Relaxed structures from a DFT study of Mo((CH3)3CN)2(HN(CH3)2)(N(CH3)2)N adsorbed on Mo/N-terminated β-Mo2N(001)

They can include metastable forms and reference structures, such as a clean host or a free molecule. Learned potentials proposed many of the starting structures, and made any amorphous part.

A slab (C12H31Mo109N59), relaxed in rev-vdW-DF2 with the first 108 atoms held:
211
Lattice="12.7318 0 0 0 12.7318 0 0 0 30" pbc="T T F"
Mo 2.132 0 6
Mo 6.376 0 6
Mo 10.62 0 6
Mo 2.132 4.244 6
Mo 6.376 4.244 6
Mo 10.62 4.244 6
Mo 2.132 8.488 6
Mo 6.376 8.488 6
Mo 10.62 8.488 6
N 0.01 0 6.094
N 4.254 0 6.094
N 8.498 0 6.094
N 0.01 4.244 6.094
N 4.254 4.244 6.094
N 8.498 4.244 6.094
N 0.01 8.488 6.094
N 4.254 8.488 6.094
N 8.498 8.488 6.094
Mo 0.01 2.122 6.189
Mo 4.254 2.122 6.189
Mo 8.498 2.122 6.189
Mo 0.01 6.366 6.189
Mo 4.254 6.366 6.189
Mo 8.498 6.366 6.189
Mo 0.01 10.61 6.189
Mo 4.254 10.61 6.189
Mo 8.498 10.61 6.189
Mo 2.132 2.122 7.997
Mo 6.376 2.122 7.997
Mo 10.62 2.122 7.997
Mo 2.132 6.366 7.997
Mo 6.376 6.366 7.997
Mo 10.62 6.366 7.997
Mo 2.132 10.61 7.997
Mo 6.376 10.61 7.997
Mo 10.62 10.61 7.997
N 2.132 0 8.091
N 6.376 0 8.091
N 10.62 0 8.091
N 2.132 4.244 8.091
N 6.376 4.244 8.091
N 10.62 4.244 8.091
N 2.132 8.488 8.091
N 6.376 8.488 8.091
N 10.62 8.488 8.091
Mo 0.01 0 8.185
Mo 4.254 0 8.185
Mo 8.498 0 8.185
Mo 0.01 4.244 8.185
Mo 4.254 4.244 8.185
Mo 8.498 4.244 8.185
Mo 0.01 8.488 8.185
Mo 4.254 8.488 8.185
Mo 8.498 8.488 8.185
Mo 0.01 2.122 9.993
Mo 4.254 2.122 9.993
Mo 8.498 2.122 9.993
Mo 0.01 6.366 9.993
Mo 4.254 6.366 9.993
Mo 8.498 6.366 9.993
Mo 0.01 10.61 9.993
Mo 4.254 10.61 9.993
Mo 8.498 10.61 9.993
N 2.132 2.122 10.088
N 6.376 2.122 10.088
N 10.62 2.122 10.088
N 2.132 6.366 10.088
N 6.376 6.366 10.088
N 10.62 6.366 10.088
N 2.132 10.61 10.088
N 6.376 10.61 10.088
N 10.62 10.61 10.088
Mo 2.132 0 10.182
Mo 6.376 0 10.182
Mo 10.62 0 10.182
Mo 2.132 4.244 10.182
Mo 6.376 4.244 10.182
Mo 10.62 4.244 10.182
Mo 2.132 8.488 10.182
Mo 6.376 8.488 10.182
Mo 10.62 8.488 10.182
Mo 0.01 0 11.99
Mo 4.254 0 11.99
Mo 8.498 0 11.99
Mo 0.01 4.244 11.99
Mo 4.254 4.244 11.99
Mo 8.498 4.244 11.99
Mo 0.01 8.488 11.99
Mo 4.254 8.488 11.99
Mo 8.498 8.488 11.99
N 0.01 2.122 12.084
N 4.254 2.122 12.084
N 8.498 2.122 12.084
N 0.01 6.366 12.084
N 4.254 6.366 12.084
N 8.498 6.366 12.084
N 0.01 10.61 12.084
N 4.254 10.61 12.084
N 8.498 10.61 12.084
Mo 2.132 2.122 12.178
Mo 6.376 2.122 12.178
Mo 10.62 2.122 12.178
Mo 2.132 6.366 12.178
Mo 6.376 6.366 12.178
Mo 10.62 6.366 12.178
Mo 2.132 10.61 12.178
Mo 6.376 10.61 12.178
Mo 10.62 10.61 12.178
N 4.253 0.001 14.03
N 0.02 4.249 14.042
N 4.254 4.249 14.023
N 8.5 4.253 14.039
N 0.011 8.479 14.041
N 8.501 8.483 14.04
N 0.01 -0.001 14.062
N 8.496 0.001 14.058
Mo 2.158 4.249 14.092
Mo 6.348 4.202 14.075
Mo 10.639 4.255 14.149
Mo 2.143 8.486 14.089
N 4.253 8.491 14.068
Mo 6.36 8.529 14.065
Mo 2.123 12.727 14.143
Mo 6.383 12.727 14.143
Mo 10.623 12.727 14.143
Mo 4.206 6.384 14.241
Mo 8.582 6.368 14.225
Mo 10.627 8.475 14.154
Mo 0.037 2.128 14.268
Mo 4.265 2.122 14.255
Mo 8.47 2.122 14.253
Mo 12.704 6.366 14.259
Mo 0.021 10.609 14.262
Mo 4.261 10.61 14.264
Mo 8.468 10.611 14.254
Mo 4.253 0.022 16.004
Mo 2.132 2.125 15.954
Mo 6.389 2.111 15.967
Mo 10.608 2.103 15.957
Mo 8.524 4.219 16.027
Mo 10.561 6.372 15.953
Mo 8.522 8.516 16.035
Mo 12.685 8.511 16.046
Mo 2.156 10.6 15.961
Mo 6.378 10.614 15.966
Mo 10.612 10.616 15.957
Mo 0.003 0.007 16.056
Mo 8.506 0 16.053
Mo 12.677 4.245 16.062
Mo 4.301 4.358 16.126
N 2.113 4.185 16.183
N 6.423 4.192 16.186
Mo 2.177 6.343 16.195
Mo 4.256 8.357 16.246
N 2.078 8.512 16.2
N 6.406 8.536 16.206
N 2.128 0.009 16.291
N 6.375 0 16.309
N 10.591 4.233 16.323
N 10.597 8.485 16.347
N 10.619 12.724 16.306
Mo 6.338 6.363 16.406
H 3.279 10.987 17.72
H 12.264 5.48 17.781
H 5.521 10.835 18.147
H 5.733 2.451 18.213
N 6.244 6.303 18.151
Mo 4.158 6.409 18.191
H 12.552 7.726 18.184
N 4.191 8.407 18.249
H 3.226 2.257 18.333
N 4.339 4.076 18.276
N 2.182 6.233 18.262
H 2.269 3.775 18.52
H 1.978 9.905 18.464
H 0.432 4.115 18.643
H 6.434 4.07 18.631
C 2.9 10.479 18.644
C 12.723 5.121 18.738
C 3.211 3.287 18.774
C 5.557 3.425 18.756
C 4.047 9.569 19.139
C 5.356 10.383 19.149
C 1.019 6.189 19.162
C 0.302 7.552 19.172
H 11.883 5.043 19.446
H 1.002 8.369 19.382
H 6.223 9.754 19.39
H 2.669 11.291 19.352
H 5.464 3.13 19.816
H 3.262 3.146 19.871
H 12.215 7.576 19.91
H 5.308 11.223 19.864
H 6.261 7.817 20.225
C 1.427 5.862 20.607
H 6.896 6.213 20.566
N 4.797 6.331 20.627
H 2.834 8.547 20.65
C 3.693 9.233 20.605
H 1.892 4.87 20.655
C 6.126 6.936 20.859
H 4.097 7.005 20.942
H 2.125 6.609 21.005
H 3.402 10.153 21.132
H 4.548 8.822 21.154
H 5.508 4.468 21.298
H 3.735 4.628 21.334
H 0.541 5.854 21.261
C 4.678 5.152 21.505
H 6.258 7.204 21.925
H 4.736 5.443 22.571

A slab (C12H31Mo109N59), relaxed in rev-vdW-DF2 with the first 108 atoms held:
211
Lattice="12.7318 0 0 0 12.7318 0 0 0 30" pbc="T T F"
Mo 2.132 0 6
Mo 6.376 0 6
Mo 10.62 0 6
Mo 2.132 4.244 6
Mo 6.376 4.244 6
Mo 10.62 4.244 6
Mo 2.132 8.488 6
Mo 6.376 8.488 6
Mo 10.62 8.488 6
N 0.01 0 6.094
N 4.254 0 6.094
N 8.498 0 6.094
N 0.01 4.244 6.094
N 4.254 4.244 6.094
N 8.498 4.244 6.094
N 0.01 8.488 6.094
N 4.254 8.488 6.094
N 8.498 8.488 6.094
Mo 0.01 2.122 6.189
Mo 4.254 2.122 6.189
Mo 8.498 2.122 6.189
Mo 0.01 6.366 6.189
Mo 4.254 6.366 6.189
Mo 8.498 6.366 6.189
Mo 0.01 10.61 6.189
Mo 4.254 10.61 6.189
Mo 8.498 10.61 6.189
Mo 2.132 2.122 7.997
Mo 6.376 2.122 7.997
Mo 10.62 2.122 7.997
Mo 2.132 6.366 7.997
Mo 6.376 6.366 7.997
Mo 10.62 6.366 7.997
Mo 2.132 10.61 7.997
Mo 6.376 10.61 7.997
Mo 10.62 10.61 7.997
N 2.132 0 8.091
N 6.376 0 8.091
N 10.62 0 8.091
N 2.132 4.244 8.091
N 6.376 4.244 8.091
N 10.62 4.244 8.091
N 2.132 8.488 8.091
N 6.376 8.488 8.091
N 10.62 8.488 8.091
Mo 0.01 0 8.185
Mo 4.254 0 8.185
Mo 8.498 0 8.185
Mo 0.01 4.244 8.185
Mo 4.254 4.244 8.185
Mo 8.498 4.244 8.185
Mo 0.01 8.488 8.185
Mo 4.254 8.488 8.185
Mo 8.498 8.488 8.185
Mo 0.01 2.122 9.993
Mo 4.254 2.122 9.993
Mo 8.498 2.122 9.993
Mo 0.01 6.366 9.993
Mo 4.254 6.366 9.993
Mo 8.498 6.366 9.993
Mo 0.01 10.61 9.993
Mo 4.254 10.61 9.993
Mo 8.498 10.61 9.993
N 2.132 2.122 10.088
N 6.376 2.122 10.088
N 10.62 2.122 10.088
N 2.132 6.366 10.088
N 6.376 6.366 10.088
N 10.62 6.366 10.088
N 2.132 10.61 10.088
N 6.376 10.61 10.088
N 10.62 10.61 10.088
Mo 2.132 0 10.182
Mo 6.376 0 10.182
Mo 10.62 0 10.182
Mo 2.132 4.244 10.182
Mo 6.376 4.244 10.182
Mo 10.62 4.244 10.182
Mo 2.132 8.488 10.182
Mo 6.376 8.488 10.182
Mo 10.62 8.488 10.182
Mo 0.01 0 11.99
Mo 4.254 0 11.99
Mo 8.498 0 11.99
Mo 0.01 4.244 11.99
Mo 4.254 4.244 11.99
Mo 8.498 4.244 11.99
Mo 0.01 8.488 11.99
Mo 4.254 8.488 11.99
Mo 8.498 8.488 11.99
N 0.01 2.122 12.084
N 4.254 2.122 12.084
N 8.498 2.122 12.084
N 0.01 6.366 12.084
N 4.254 6.366 12.084
N 8.498 6.366 12.084
N 0.01 10.61 12.084
N 4.254 10.61 12.084
N 8.498 10.61 12.084
Mo 2.132 2.122 12.178
Mo 6.376 2.122 12.178
Mo 10.62 2.122 12.178
Mo 2.132 6.366 12.178
Mo 6.376 6.366 12.178
Mo 10.62 6.366 12.178
Mo 2.132 10.61 12.178
Mo 6.376 10.61 12.178
Mo 10.62 10.61 12.178
N 8.5 4.21 14.038
N 8.498 8.433 14.028
N 4.245 8.49 14.049
N 0.003 12.727 14.029
Mo 2.111 0.001 14.146
N 4.258 0.001 14.055
Mo 10.611 -0.001 14.089
N 0.01 4.246 14.057
Mo 2.129 4.244 14.144
N 4.253 4.244 14.054
Mo 6.37 4.228 14.139
Mo 10.629 4.246 14.142
N 0 8.495 14.059
Mo 6.372 8.485 14.105
Mo 10.613 8.452 14.141
N 8.508 12.688 14.079
Mo 8.52 6.335 14.239
Mo 2.131 8.482 14.156
Mo 8.408 10.583 14.185
Mo 6.41 12.728 14.179
Mo 0 2.114 14.266
Mo 4.254 2.125 14.258
Mo 8.512 2.122 14.26
Mo 4.253 6.365 14.257
Mo 12.717 6.375 14.267
Mo 0.045 10.611 14.25
Mo 4.232 10.612 14.255
Mo 2.164 10.598 15.948
Mo 4.24 -0.001 16.043
Mo 2.145 2.139 15.968
Mo 6.384 2.14 15.989
Mo 10.609 2.127 15.973
Mo 8.508 4.276 16.02
Mo 2.129 6.359 15.977
Mo 6.396 6.366 15.967
Mo 10.606 6.374 16.005
Mo 4.228 8.479 16.047
Mo 8.512 8.517 16.029
Mo 0.012 4.245 16.052
Mo 4.238 4.261 16.05
Mo 0.018 8.512 16.058
Mo 6.319 10.587 16.089
Mo 0.074 12.702 16.06
N 10.693 0.094 16.186
N 6.341 8.436 16.221
N 2.17 0.007 16.307
N 6.302 0.044 16.305
Mo 8.427 0.076 16.272
N 2.125 4.247 16.311
N 6.374 4.261 16.289
N 10.619 4.262 16.311
N 10.66 8.429 16.313
N 2.127 8.487 16.331
Mo 10.666 10.64 16.325
N 8.535 10.63 16.396
H 0.608 11.761 17.86
H 7.486 2.712 18
N 8.5 0.213 18.346
H 9.945 2.507 18.29
H 0.437 9.496 18.308
N 6.495 10.566 18.339
Mo 8.827 11.048 18.29
N 10.777 10.833 18.387
H 12.173 0.314 18.521
H 6.659 8.453 18.578
H 4.986 9.072 18.563
H 5.966 12.593 18.65
H 4.595 11.443 18.743
C 0.062 12.164 18.751
C 6.031 9.293 18.896
H 6.326 1.784 19.035
C 7.309 2.277 19.009
C 5.671 11.597 18.985
H 9.854 8.296 19.225
C 8.453 1.307 19.331
C 9.787 2.07 19.297
C 0.049 9.716 19.323
C 11.94 11.001 19.288
H 0.854 12.479 19.448
H 10.629 1.404 19.529
H 7.284 3.124 19.714
H 12.185 8.857 19.663
H 8.268 7.843 19.891
H 9.789 2.91 20.011
H 5.989 9.332 20
H 0.924 9.827 19.985
C 9.198 8.383 20.101
H 5.766 11.545 20.09
N 8.898 9.813 20.358
H 9.799 10.247 20.567
C 8.225 0.76 20.748
C 11.59 11.37 20.749
H 7.248 0.263 20.815
H 10.829 12.161 20.794
H 9.008 0.039 21.018
H 9.688 7.917 20.977
H 11.27 10.501 21.349
H 12.49 11.748 21.254
H 8.248 1.577 21.485
H 7.159 9.389 21.49
C 8.09 9.957 21.587
H 7.845 11.01 21.761
H 8.638 9.563 22.462

A slab (C12H31Mo109N59), relaxed in rev-vdW-DF2 with the first 108 atoms held:
211
Lattice="12.7318 0 0 0 12.7318 0 0 0 30" pbc="T T F"
Mo 2.132 0 6
Mo 6.376 0 6
Mo 10.62 0 6
Mo 2.132 4.244 6
Mo 6.376 4.244 6
Mo 10.62 4.244 6
Mo 2.132 8.488 6
Mo 6.376 8.488 6
Mo 10.62 8.488 6
N 0.01 0 6.094
N 4.254 0 6.094
N 8.498 0 6.094
N 0.01 4.244 6.094
N 4.254 4.244 6.094
N 8.498 4.244 6.094
N 0.01 8.488 6.094
N 4.254 8.488 6.094
N 8.498 8.488 6.094
Mo 0.01 2.122 6.189
Mo 4.254 2.122 6.189
Mo 8.498 2.122 6.189
Mo 0.01 6.366 6.189
Mo 4.254 6.366 6.189
Mo 8.498 6.366 6.189
Mo 0.01 10.61 6.189
Mo 4.254 10.61 6.189
Mo 8.498 10.61 6.189
Mo 2.132 2.122 7.997
Mo 6.376 2.122 7.997
Mo 10.62 2.122 7.997
Mo 2.132 6.366 7.997
Mo 6.376 6.366 7.997
Mo 10.62 6.366 7.997
Mo 2.132 10.61 7.997
Mo 6.376 10.61 7.997
Mo 10.62 10.61 7.997
N 2.132 0 8.091
N 6.376 0 8.091
N 10.62 0 8.091
N 2.132 4.244 8.091
N 6.376 4.244 8.091
N 10.62 4.244 8.091
N 2.132 8.488 8.091
N 6.376 8.488 8.091
N 10.62 8.488 8.091
Mo 0.01 0 8.185
Mo 4.254 0 8.185
Mo 8.498 0 8.185
Mo 0.01 4.244 8.185
Mo 4.254 4.244 8.185
Mo 8.498 4.244 8.185
Mo 0.01 8.488 8.185
Mo 4.254 8.488 8.185
Mo 8.498 8.488 8.185
Mo 0.01 2.122 9.993
Mo 4.254 2.122 9.993
Mo 8.498 2.122 9.993
Mo 0.01 6.366 9.993
Mo 4.254 6.366 9.993
Mo 8.498 6.366 9.993
Mo 0.01 10.61 9.993
Mo 4.254 10.61 9.993
Mo 8.498 10.61 9.993
N 2.132 2.122 10.088
N 6.376 2.122 10.088
N 10.62 2.122 10.088
N 2.132 6.366 10.088
N 6.376 6.366 10.088
N 10.62 6.366 10.088
N 2.132 10.61 10.088
N 6.376 10.61 10.088
N 10.62 10.61 10.088
Mo 2.132 0 10.182
Mo 6.376 0 10.182
Mo 10.62 0 10.182
Mo 2.132 4.244 10.182
Mo 6.376 4.244 10.182
Mo 10.62 4.244 10.182
Mo 2.132 8.488 10.182
Mo 6.376 8.488 10.182
Mo 10.62 8.488 10.182
Mo 0.01 0 11.99
Mo 4.254 0 11.99
Mo 8.498 0 11.99
Mo 0.01 4.244 11.99
Mo 4.254 4.244 11.99
Mo 8.498 4.244 11.99
Mo 0.01 8.488 11.99
Mo 4.254 8.488 11.99
Mo 8.498 8.488 11.99
N 0.01 2.122 12.084
N 4.254 2.122 12.084
N 8.498 2.122 12.084
N 0.01 6.366 12.084
N 4.254 6.366 12.084
N 8.498 6.366 12.084
N 0.01 10.61 12.084
N 4.254 10.61 12.084
N 8.498 10.61 12.084
Mo 2.132 2.122 12.178
Mo 6.376 2.122 12.178
Mo 10.62 2.122 12.178
Mo 2.132 6.366 12.178
Mo 6.376 6.366 12.178
Mo 10.62 6.366 12.178
Mo 2.132 10.61 12.178
Mo 6.376 10.61 12.178
Mo 10.62 10.61 12.178
Mo 2.13 4.249 13.91
N 0.01 0.006 14.04
N 4.26 0.004 14.03
N 8.491 4.253 14.011
N 0.01 8.483 14.027
N 4.259 8.477 14.039
N 8.501 0 14.065
N 0.024 4.263 14.086
N 4.226 4.256 14.12
Mo 6.377 4.251 14.059
Mo 10.612 4.258 14.093
Mo 2.127 8.496 14.067
N 8.5 8.487 14.063
Mo 2.133 12.715 14.077
Mo 10.628 0.002 14.159
Mo 8.498 2.114 14.243
Mo 4.318 6.343 14.247
Mo 6.37 8.473 14.166
Mo 10.639 8.472 14.159
Mo 6.366 12.725 14.15
Mo 0.003 2.157 14.259
Mo 4.253 2.171 14.259
Mo 8.522 6.378 14.251
Mo 12.676 6.352 14.269
Mo 0.032 10.611 14.258
Mo 4.236 10.618 14.252
Mo 8.502 10.615 14.253
Mo 2.164 2.111 15.944
Mo 6.413 2.122 15.93
Mo 10.598 2.115 15.946
Mo 2.148 10.621 15.939
Mo 4.267 0.011 16.032
N 2.123 4.239 16.041
Mo 8.52 4.217 16.002
Mo 6.392 6.353 15.965
Mo 10.6 6.363 15.966
Mo 4.261 8.514 16.027
Mo 6.394 10.613 15.964
Mo 10.607 10.615 15.962
Mo 12.722 12.729 16.031
Mo 0.005 8.513 16.053
Mo 8.495 8.546 16.056
Mo 8.496 12.729 16.063
N 6.399 4.213 16.156
N 2.138 8.533 16.17
N 2.13 12.708 16.173
N 10.614 0.003 16.328
N 10.567 4.236 16.266
Mo 2.151 6.373 16.282
N 6.376 8.496 16.319
N 10.612 8.487 16.312
N 6.379 12.728 16.311
Mo 12.649 4.225 16.372
Mo 4.254 4.321 16.359
H 6.986 5.674 17.892
H 0.561 9.061 18.015
H 3.551 0.284 18.138
N 2.298 2.039 18.122
N 0.253 4.131 18.095
Mo 2.329 4.469 18.139
H 3.03 9.075 18.242
H 1.057 0.307 18.316
H 4.409 1.903 18.259
N 4.353 4.495 18.338
N 2.047 6.467 18.258
H 5.571 6.829 18.261
H 12.409 7.461 18.399
C 3.511 1.343 18.547
H 0.221 1.909 18.509
H 6.779 3.295 18.606
C 1.143 1.351 18.711
C 6.255 6.054 18.652
C 0.382 8.231 18.754
C 1.715 7.573 19.188
C 2.857 8.609 19.225
C 5.437 4.893 19.261
H 6.906 6.536 19.398
C 6.364 3.699 19.544
H 3.537 1.162 19.638
H 3.795 8.142 19.56
H 12.629 8.769 19.584
H 1.25 1.221 19.805
H 2.614 9.425 19.927
H 5.823 2.887 20.054
H 7.208 4.002 20.185
H 12.649 4.669 20.359
H 4.231 6.293 20.402
N 1.962 4.09 20.496
C 4.923 5.465 20.598
H 0.184 2.974 20.724
H 0.654 6.445 20.747
C 1.488 7.148 20.652
H 3.742 2.962 20.811
H 2.301 5.004 20.802
C 0.547 3.986 20.933
H 2.4 6.737 21.11
H 2.23 2.112 21.182
C 2.743 3.077 21.24
H 4.435 4.717 21.227
H 5.769 5.863 21.179
H 1.232 8.04 21.242
H 0.463 4.181 22.017
H 2.828 3.346 22.308

A slab (C12H31Mo109N59), relaxed in rev-vdW-DF2 with the first 108 atoms held:
211
Lattice="12.7318 0 0 0 12.7318 0 0 0 30" pbc="T T F"
Mo 2.132 0 6
Mo 6.376 0 6
Mo 10.62 0 6
Mo 2.132 4.244 6
Mo 6.376 4.244 6
Mo 10.62 4.244 6
Mo 2.132 8.488 6
Mo 6.376 8.488 6
Mo 10.62 8.488 6
N 0.01 0 6.094
N 4.254 0 6.094
N 8.498 0 6.094
N 0.01 4.244 6.094
N 4.254 4.244 6.094
N 8.498 4.244 6.094
N 0.01 8.488 6.094
N 4.254 8.488 6.094
N 8.498 8.488 6.094
Mo 0.01 2.122 6.189
Mo 4.254 2.122 6.189
Mo 8.498 2.122 6.189
Mo 0.01 6.366 6.189
Mo 4.254 6.366 6.189
Mo 8.498 6.366 6.189
Mo 0.01 10.61 6.189
Mo 4.254 10.61 6.189
Mo 8.498 10.61 6.189
Mo 2.132 2.122 7.997
Mo 6.376 2.122 7.997
Mo 10.62 2.122 7.997
Mo 2.132 6.366 7.997
Mo 6.376 6.366 7.997
Mo 10.62 6.366 7.997
Mo 2.132 10.61 7.997
Mo 6.376 10.61 7.997
Mo 10.62 10.61 7.997
N 2.132 0 8.091
N 6.376 0 8.091
N 10.62 0 8.091
N 2.132 4.244 8.091
N 6.376 4.244 8.091
N 10.62 4.244 8.091
N 2.132 8.488 8.091
N 6.376 8.488 8.091
N 10.62 8.488 8.091
Mo 0.01 0 8.185
Mo 4.254 0 8.185
Mo 8.498 0 8.185
Mo 0.01 4.244 8.185
Mo 4.254 4.244 8.185
Mo 8.498 4.244 8.185
Mo 0.01 8.488 8.185
Mo 4.254 8.488 8.185
Mo 8.498 8.488 8.185
Mo 0.01 2.122 9.993
Mo 4.254 2.122 9.993
Mo 8.498 2.122 9.993
Mo 0.01 6.366 9.993
Mo 4.254 6.366 9.993
Mo 8.498 6.366 9.993
Mo 0.01 10.61 9.993
Mo 4.254 10.61 9.993
Mo 8.498 10.61 9.993
N 2.132 2.122 10.088
N 6.376 2.122 10.088
N 10.62 2.122 10.088
N 2.132 6.366 10.088
N 6.376 6.366 10.088
N 10.62 6.366 10.088
N 2.132 10.61 10.088
N 6.376 10.61 10.088
N 10.62 10.61 10.088
Mo 2.132 0 10.182
Mo 6.376 0 10.182
Mo 10.62 0 10.182
Mo 2.132 4.244 10.182
Mo 6.376 4.244 10.182
Mo 10.62 4.244 10.182
Mo 2.132 8.488 10.182
Mo 6.376 8.488 10.182
Mo 10.62 8.488 10.182
Mo 0.01 0 11.99
Mo 4.254 0 11.99
Mo 8.498 0 11.99
Mo 0.01 4.244 11.99
Mo 4.254 4.244 11.99
Mo 8.498 4.244 11.99
Mo 0.01 8.488 11.99
Mo 4.254 8.488 11.99
Mo 8.498 8.488 11.99
N 0.01 2.122 12.084
N 4.254 2.122 12.084
N 8.498 2.122 12.084
N 0.01 6.366 12.084
N 4.254 6.366 12.084
N 8.498 6.366 12.084
N 0.01 10.61 12.084
N 4.254 10.61 12.084
N 8.498 10.61 12.084
Mo 2.132 2.122 12.178
Mo 6.376 2.122 12.178
Mo 10.62 2.122 12.178
Mo 2.132 6.366 12.178
Mo 6.376 6.366 12.178
Mo 10.62 6.366 12.178
Mo 2.132 10.61 12.178
Mo 6.376 10.61 12.178
Mo 10.62 10.61 12.178
N 8.5 0.028 14.04
N 0.001 4.251 14.043
N 0.003 8.484 14.047
N 8.499 8.567 13.993
N 0.01 0.001 14.057
Mo 2.13 0.005 14.142
N 4.257 0.001 14.056
Mo 6.374 0.009 14.148
Mo 10.626 0.003 14.141
N 4.256 4.241 14.065
Mo 10.598 4.228 14.097
N 8.503 4.303 14.1
N 4.25 8.488 14.05
Mo 6.39 8.492 14.108
Mo 10.607 8.495 14.112
Mo 2.123 4.235 14.16
Mo 6.422 4.249 14.192
Mo 0.045 6.367 14.249
Mo 4.231 6.362 14.244
Mo 8.435 6.466 14.166
Mo 2.126 8.491 14.152
Mo 0.007 2.127 14.262
Mo 4.256 2.126 14.257
Mo 8.499 2.133 14.264
Mo 4.257 10.61 14.26
Mo 8.495 10.627 14.268
Mo 12.728 10.602 14.267
Mo 2.139 2.118 15.974
Mo 6.373 2.12 15.993
Mo 10.601 2.118 15.978
Mo 0.069 4.261 16.049
Mo 2.172 6.357 15.954
Mo 4.228 8.467 16.049
Mo 2.137 10.623 15.973
Mo 6.376 10.613 15.978
Mo 10.612 10.606 15.974
Mo 8.492 12.715 16.019
Mo 4.259 4.261 16.062
Mo 6.336 6.361 16.059
Mo 0.054 8.458 16.056
Mo 8.462 8.46 16.114
Mo 0.03 12.723 16.05
Mo 4.244 12.728 16.052
N 10.705 4.164 16.204
Mo 10.67 6.361 16.238
N 6.322 8.515 16.221
N 10.657 8.544 16.224
N 2.135 0.004 16.31
N 2.167 4.246 16.34
N 8.5 6.242 16.304
N 2.145 8.49 16.321
N 6.373 12.728 16.312
N 10.626 12.707 16.288
Mo 8.46 4.133 16.352
N 6.321 4.194 16.362
H 9.647 1.576 17.866
H 0.559 7.299 18.002
H 7.302 1.691 18.27
H 0.35 4.914 18.295
Mo 8.825 6.02 18.255
N 10.734 6.352 18.297
N 8.439 8.38 18.326
N 8.638 4.058 18.398
H 6.957 9.912 18.488
H 6.333 8.247 18.621
H 10.48 8.868 18.579
H 10.869 2.657 18.694
H 9.364 10.27 18.65
C 9.962 2.05 18.826
C 7.183 8.888 18.882
C 9.499 9.199 18.926
C 0.086 7.514 18.986
H 12.342 8.505 18.98
H 6.065 4.951 19.184
C 7.494 2.06 19.297
C 8.777 2.906 19.311
C 12.574 5.047 19.276
C 11.823 6.386 19.295
H 11.892 4.206 19.448
H 10.193 1.216 19.507
H 6.622 2.648 19.622
H 0.909 7.541 19.719
H 5.596 6.558 19.777
H 7.588 1.176 19.948
H 0.642 5.024 20.033
C 6.143 5.642 20.033
H 7.25 8.998 19.979
H 9.468 9.144 20.034
N 7.568 5.966 20.285
H 8.013 5.077 20.517
C 11.258 6.619 20.703
C 9.085 3.263 20.784
H 10.776 7.603 20.767
H 9.883 4.014 20.857
H 5.677 5.188 20.929
H 10.517 5.848 20.958
H 9.43 2.363 21.313
H 8.194 3.6 21.342
H 7.066 7.699 21.394
H 12.061 6.578 21.454
C 7.696 6.808 21.493
H 8.735 7.122 21.634
H 7.36 6.255 22.389
